Relaxed crystal structures

CaHg2Se3 (Imm2), relaxed in r2SCAN+rVV10:
{"group": "Imm2", "cell": {"a": 4.449, "b": 13.364, "c": 6.238}, "sites": [["Ca", "2a", 0, 0, 0], ["Hg", "4d", 0, 0.3298, 0.0045], ["Se", "2b", 0, 0.5, 0.2293], ["Se", "4d", 0, 0.1728, 0.2654]]}

MgHg2Te3 (Imm2), relaxed in r2SCAN+rVV10:
{"group": "Imm2", "cell": {"a": 4.611, "b": 13.773, "c": 6.473}, "sites": [["Mg", "2a", 0, 0, 0], ["Hg", "4d", 0, 0.333, 0.0047], ["Te", "2b", 0, 0.5, 0.2611], ["Te", "4d", 0, 0.1642, 0.2515]]}
